Relaxed surfaces of Cs2Ni2Mo3O12 (P213)

Miller indices refer to the conventional cell with roughly a = 10.8 Å. A slab's termination, or an adsorbate's site, needn't be the most stable one. Unless it was free, the lattice is the bulk crystal's, which may come from another functional.

A (100) slab (8 Cs, 12 Mo, 8 Ni and 48 O atoms), relaxed in r2SCAN+U with the first 26 atoms held:
76
Lattice="10.7757 0 0 0 10.7757 0 0 0 27.957" pbc="T T F"
O 2.499 10.497 11.848
O 10.715 0.727 12.408
Ni 6.867 1.48 12.499
Mo 10.205 2.399 12.612
Ni 0.943 9.832 13.035
O 8.511 2.533 13.116
Cs 10.019 6.144 13.222
O 6.958 5.327 13.252
Mo 2.989 6.755 13.408
O 7.568 10.645 13.578
O 2.131 8.277 13.699
O 0.401 3.208 13.847
O 4.661 6.958 13.918
O 10.049 9.206 14.039
O 5.789 2.18 14.11
O 7.519 7.886 14.258
O 2.18 5.519 14.379
Mo 8.377 9.409 14.549
O 1.57 0.06 14.705
Cs 4.631 10.019 14.735
O 3.123 2.855 14.841
Ni 6.331 6.331 14.922
Mo 4.817 2.989 15.345
Ni 1.48 3.908 15.458
O 5.327 4.661 15.549
O 7.886 5.667 16.109
O 8.251 0.282 8.171
Cs 0.643 0.642 8.486
O 6.325 2.335 8.631
O 9.189 2.944 8.745
O 10.559 8.54 8.738
Mo 7.858 1.72 9.076
O 3.629 0.423 9.409
O 2.427 7.706 9.366
Ni 9.78 4.405 9.783
Mo 0.714 7.665 9.9
O 0.085 5.994 10.004
Ni 3.964 7.029 10.31
Cs 7.815 8.961 10.327
O 8.251 5.112 10.738
O 4.673 8.752 10.717
O 7.895 1.162 10.799
O 5.485 5.929 10.769
Mo 3.992 10.418 10.906
O 10.63 3.284 11.117
O 0.436 8.493 11.449
O 6.135 3.235 11.549
Mo 6.692 4.89 11.573
Cs 3.073 3.086 11.697
O 2.846 6.242 11.699
O 5.218 0.536 11.821
O 10.606 4.851 16.137
Cs 8.458 2.302 16.26
O 8.234 9.921 16.258
Mo 1.303 0.499 16.384
O 0.744 2.153 16.407
O 5.823 7.671 16.508
O 5.242 2.102 16.838
Mo 9.379 5.744 17.053
O 2.862 0.279 17.22
O 2.508 4.223 17.159
O 10.061 7.409 17.243
O 0.098 10.233 17.188
Cs 2.428 7.2 17.625
Ni 9.352 9.134 17.646
O 5.47 10.167 17.955
Mo 6.102 8.496 18.057
Ni 4.393 0.983 18.174
O 9.014 4.962 18.549
O 7.814 8.457 18.591
Mo 2.476 3.667 18.882
O 3.808 2.446 19.214
O 5.172 7.62 19.219
O 0.944 3.051 19.33
Cs 6.034 4.749 19.503
O 2.869 5.106 19.786

A (100) slab (8 Cs, 12 Mo, 8 Ni and 48 O atoms), relaxed in r2SCAN+U with the first 32 atoms held:
76
Lattice="10.7757 0 0 0 10.7757 0 0 0 28.282" pbc="T T F"
O 3.208 5.257 11.848
Mo 7.787 1.367 12.018
Cs 0.757 0.757 12.204
O 3.818 10.715 12.174
O 2.265 7.921 12.309
Ni 9.832 4.444 12.39
Mo 0.571 7.787 12.814
Ni 3.908 6.867 12.927
O 0.06 6.114 13.017
O 8.277 5.109 13.578
O 5.519 5.789 13.627
O 7.921 0.862 13.712
Cs 7.631 8.532 13.69
Mo 4.021 10.205 13.846
O 10.497 3.257 13.946
O 4.526 8.511 13.98
O 6.25 3.123 14.302
O 0.279 8.645 14.336
Mo 6.755 4.817 14.436
Cs 3.144 3.144 14.591
O 2.855 6.25 14.57
O 5.257 0.401 14.655
O 2.499 10.497 14.704
O 10.715 0.727 15.265
Ni 6.867 1.48 15.355
Mo 10.205 2.399 15.468
Ni 0.943 9.832 15.892
O 8.511 2.533 15.973
O 6.958 5.327 16.108
Cs 10.019 6.144 16.078
Mo 2.989 6.755 16.264
O 7.568 10.645 16.434
Cs 2.069 7.057 7.775
O 10.608 5.248 8.279
O 7.848 5.818 8.33
O 5.025 7.577 8.573
O 9.877 7.884 9.012
Mo 9.365 6.112 9.11
O 2.6 4.587 9.185
O 4.952 10.197 9.705
Mo 5.525 8.506 9.934
O 7.298 8.472 10.173
Ni 9.093 9.121 10.216
Cs 6.177 4.742 10.424
Ni 4.467 0.972 10.705
Mo 2.422 4.057 10.815
O 9.173 5.543 10.805
O 3.283 2.468 11
O 8.584 0.087 11.067
O 0.74 3.81 11.321
O 6.131 1.637 11.431
O 4.899 7.696 11.37
O 10.291 8.655 11.667
O 8.686 2.847 11.785
O 2.089 8.235 16.497
O 0.485 3.267 16.615
O 5.877 2.308 16.912
O 4.645 7.025 16.851
O 10.035 9.198 16.961
O 2.192 5.475 17.215
O 7.492 7.856 17.282
O 1.602 0.155 17.477
Mo 8.354 9.445 17.467
Ni 6.309 6.36 17.577
Cs 4.599 10.13 17.858
O 3.477 3.084 18.109
Ni 1.683 3.734 18.066
Mo 5.251 3.118 18.347
O 5.823 4.81 18.577
O 8.176 9.975 19.097
Mo 1.411 0.724 19.172
O 0.899 2.497 19.27
O 5.75 2.189 19.709
O 2.928 0.43 19.952
O 0.168 10.636 20.003
Cs 8.706 1.669 20.506

A (110) slab (16 Cs, 24 Mo, 16 Ni and 96 O atoms), relaxed in r2SCAN+U with the first 96 atoms held:
152
Lattice="10.7757 0 0 0 15.2392 0 0 0 34.3311" pbc="T T F"
O 2.499 5.119 12.471
O 7.921 6.628 12.577
O 8.645 9.465 12.606
Ni 0.943 3.81 12.841
Mo 2.399 10.866 12.806
O 5.257 5.635 12.917
Mo 9.409 13.529 12.882
O 0.727 10.362 13.022
O 10.049 2.657 13.108
Cs 6.144 11.429 13.105
Mo 8.377 2.44 13.612
O 10.715 5.434 13.579
O 5.667 14.979 13.639
O 9.206 11.986 13.704
O 7.568 4 13.799
O 9.914 14.822 13.986
Cs 4.631 2.74 14.175
Ni 6.867 5.902 14.175
Ni 9.832 10.095 14.175
Cs 2.243 14.602 14.175
O 10.497 8.156 14.435
O 3.208 11.053 14.366
O 6.25 7.809 14.592
O 1.57 3.339 14.732
Cs 3.144 7.62 14.812
Mo 10.205 6.473 14.905
O 8.243 1.599 15.167
Mo 5.958 14.509 15.322
O 8.511 6.211 15.357
O 8.277 9.725 15.485
O 4.987 13.064 15.624
O 7.653 14.058 15.584
O 5.789 5.259 15.81
O 0.06 10.833 15.799
Ni 9.296 0 15.893
Mo 6.755 8.913 15.885
O 5.519 10.171 16
O 0.131 1.258 16.16
Mo 1.367 2.517 16.275
Ni 3.908 11.429 16.268
O 5.448 0.597 16.361
O 0.401 6.171 16.351
O 10.375 13.605 16.536
O 2.265 12.611 16.576
O 2.889 1.704 16.676
O 3.123 5.219 16.804
Mo 0.571 12.159 16.838
O 2.855 9.831 16.993
Cs 8.532 3.81 17.348
Mo 4.817 4.957 17.255
O 6.958 8.091 17.429
O 0.862 3.62 17.568
O 5.109 3.274 17.725
O 8.596 0.376 17.795
Ni 4.444 1.334 17.985
Ni 1.48 5.527 17.985
Cs 10.019 8.69 17.985
Cs 7.631 12.066 17.985
O 4.526 11.846 18.175
O 2.18 7.429 18.361
Mo 2.989 8.989 18.548
O 0.279 11.689 18.521
O 3.818 14.683 18.456
O 5.327 5.996 18.582
Cs 0.757 0 19.055
O 6.114 1.068 19.138
O 4.661 8.773 19.053
O 10.645 5.795 19.243
Ni 6.331 7.62 19.319
Mo 4.021 13.139 19.278
Mo 7.787 0.563 19.355
O 3.257 1.964 19.555
O 2.533 4.802 19.584
O 7.886 6.31 19.689
O 2.131 9.86 19.831
O 7.519 9.189 19.949
O 2.499 12.739 20.091
O 8.645 1.846 20.226
O 7.921 14.247 20.196
Mo 2.399 3.247 20.425
Mo 9.409 5.91 20.502
Ni 0.943 11.429 20.461
O 5.257 13.254 20.537
O 0.727 2.742 20.642
Cs 6.144 3.81 20.725
O 10.049 10.276 20.727
Mo 8.377 10.06 21.232
O 10.715 13.053 21.198
O 9.206 4.366 21.324
O 5.667 7.36 21.259
O 7.568 11.62 21.419
O 9.914 7.203 21.605
Ni 9.832 2.476 21.795
Cs 2.243 6.982 21.795
Cs 4.631 10.359 21.795
Ni 6.867 13.522 21.795
O 5.426 12.824 8.157
Cs 6.021 2.511 8.968
O 3.029 1.92 9.202
O 2.849 12.995 9.28
Mo 4.576 12.585 9.609
O 4.707 10.847 10.092
O 8.691 7.938 10.223
O 4.466 4.288 10.55
Ni 1.552 13.388 10.623
Ni 4.463 8.997 10.66
Mo 3.018 1.425 10.85
O 3.837 7.113 10.763
O 5.307 13.654 10.857
O 2.152 15.133 11.054
Cs 0.669 7.602 11.313
O 4.732 1.197 11.354
O 6.146 8.711 11.442
O 10.666 13.37 11.628
Mo 4.034 5.553 11.651
Mo 7.832 8.167 11.706
Ni 6.277 15.158 11.82
O 2.135 2.526 11.94
O 3.141 9.483 11.975
O 2.569 12.404 11.953
O 7.862 13.94 12.126
O 7.469 1.531 12.37
O 10.372 0.532 22.033
O 3.193 3.403 22
O 1.536 11.064 22.36
Mo 10.106 14.075 22.506
Cs 3.002 15.02 22.598
O 6.02 15.11 22.63
O 8.253 9.227 22.79
O 8.021 2.022 22.954
Mo 6.059 6.905 22.951
O 8.418 13.706 23.023
O 7.776 6.498 23.185
O 5.062 5.442 23.303
O 0.01 3.19 23.428
Ni 9.418 7.605 23.427
Mo 6.589 1.26 23.642
O 5.221 2.425 23.735
Ni 3.96 3.934 23.708
O 10.732 8.991 23.859
O 2.858 9.122 23.893
Mo 1.4 10.074 23.852
O 0.303 13.861 23.928
O 5.637 8.225 23.954
O 10.535 6.057 24.109
O 2.325 4.676 24.378
Mo 0.532 4.514 24.505
Cs 9.011 11.304 25.113
O 7.003 0.711 25.226
O 1.232 11.111 25.239
Cs 9.883 1.246 25.586
O 0.107 3.983 26.093

A (111) slab (16 Cs, 24 Mo, 16 Ni and 96 O atoms), relaxed in r2SCAN+U with the first 61 atoms held:
152
Lattice="15.2392 0 0 7.6196 13.1975 0 0 0 30.1968" pbc="T T F"
O 14.768 1.603 12.528
O 21.706 11.988 12.528
O 9.244 12.804 12.528
Ni 7.62 4.399 12.624
Cs 10.792 1.832 13.371
Cs 3.81 2.935 13.371
O 12.026 5.71 13.437
O 19.52 7.56 13.437
Cs 8.257 8.431 13.371
O 14.172 13.125 13.437
Ni 0 0 13.71
O 7.244 2.729 13.772
O 9.254 4.909 13.772
O 6.361 5.56 13.772
O 16.688 5.67 14.083
O 11.805 9.108 14.083
O 17.224 11.617 14.083
Cs 15.239 8.798 14.411
Mo 7.057 1.168 14.579
Mo 10.7 5.527 14.579
Mo 5.103 6.502 14.579
Cs 14.169 3.781 14.75
Cs 20.119 10.38 14.75
Cs 11.429 12.233 14.75
O 13.67 0.606 14.91
O 1.309 1.056 14.91
O 7.88 11.535 14.91
O 8.611 0.792 15.344
O 4 5.344 15.344
O 10.248 7.062 15.344
O 5.774 1.366 15.785
O 11.169 4.317 15.785
O 5.916 7.514 15.785
Ni 17.332 5.607 16.041
O 13.028 7.303 16.025
O 17.64 7.631 16.025
Ni 11.429 8.582 16.041
O 15.049 11.461 16.025
Ni 16.957 12.206 16.041
O 17.064 3.566 16.138
O 9.795 9.834 16.138
O 18.858 12.995 16.138
Mo 12.799 0.566 16.452
Mo 1.71 1.83 16.452
Cs 7.62 4.399 16.497
Mo 8.349 10.802 16.452
O 15.43 5.962 16.752
O 12.688 10.051 16.752
O 17.6 10.382 16.752
O 3.253 1.189 17.006
O 12.582 2.223 17.006
O 7.023 9.785 17.006
Mo 13.869 6.515 17.372
Mo 17.902 8.754 17.372
Mo 13.946 11.127 17.372
O 15.656 1.605 17.644
O 8.801 12.034 17.644
O 21.26 12.756 17.644
Ni 5.144 1.429 17.752
Ni 11.429 3.74 17.752
Ni 6.285 8.028 17.752
Cs 0 0 8.167
O 7.929 2.546 8.67
O 5.864 5.055 8.672
O 9.068 5.593 8.671
O 15.308 2.577 9.761
O 9.818 11.85 9.76
O 20.593 11.967 9.76
O 9.841 0.83 9.94
O 3.421 4.258 9.941
O 9.598 8.106 9.941
Mo 8.309 1.809 10.145
Mo 5.034 5.096 10.146
Mo 9.517 6.291 10.146
Ni 11.511 0.041 10.157
Ni 1.901 3.207 10.157
Cs 15.24 8.799 10.202
Ni 9.448 9.948 10.156
O 2.456 1.39 10.497
O 12.809 1.431 10.494
O 7.597 10.377 10.497
O 6.946 0.721 10.586
O 11.139 5.653 10.588
O 4.772 6.821 10.584
Mo 14.123 2.43 11.117
Mo 21.312 11.015 11.118
Mo 10.283 12.948 11.118
O 8.611 3.015 11.418
O 5.925 4.229 11.42
O 8.319 5.951 11.419
O 17.373 6.856 11.512
O 12.491 7.922 11.512
O 15.855 11.617 11.51
O 13.405 3.963 11.606
O 20.345 9.627 11.606
O 11.97 12.804 11.606
Ni 12.725 5.888 11.65
Ni 19.018 8.075 11.65
Ni 13.977 12.43 11.651
O 16.44 4.06 11.768
O 10.536 10.128 11.768
O 18.742 12.207 11.769
O 14.679 6.367 12.123
O 17.626 9.529 12.124
O 13.414 10.499 12.124
Mo 16.322 5.738 12.373
Mo 12.048 9.39 12.373
Mo 17.348 11.266 12.373
O 9.78 2.503 17.635
O 4.897 3.476 17.638
O 8.182 7.219 17.636
O 13.009 5.067 17.788
O 19.586 8.733 17.787
O 13.122 12.595 17.786
O 18.028 5.555 17.903
O 11.036 8.005 17.903
O 16.655 12.835 17.903
O 7.075 1.768 18.35
O 10.169 5.242 18.35
O 5.615 6.186 18.351
Mo 8.788 1.312 18.49
Mo 4.362 4.932 18.491
Mo 9.71 6.954 18.49
Ni 0 0 18.936
O 14.052 7.49 18.882
O 16.963 8.422 18.879
O 14.705 10.484 18.881
Ni 15.237 8.8 19.367
O 4.417 1.438 19.6
O 11.785 3.104 19.599
O 6.659 8.655 19.598
O 1.698 0.31 19.976
O 14.124 1.316 19.978
O 7.038 11.573 19.978
Cs 16.275 3.75 20.103
Cs 10.343 10.426 20.103
Cs 19.094 12.221 20.101
O 9.157 1.281 20.19
O 4.151 4.63 20.191
O 9.551 7.288 20.191
Mo 3.201 0.83 20.775
Mo 12.92 2.357 20.775
Mo 6.736 10.01 20.775
Cs 6.599 1.15 21.571
O 13.692 3.711 21.595
Cs 10.923 5.123 21.571
Cs 5.356 6.891 21.572
O 20.415 10.002 21.593
O 11.604 12.68 21.596
O 11.969 1.433 21.898
O 2.875 2.115 21.898
O 8.009 9.647 21.9
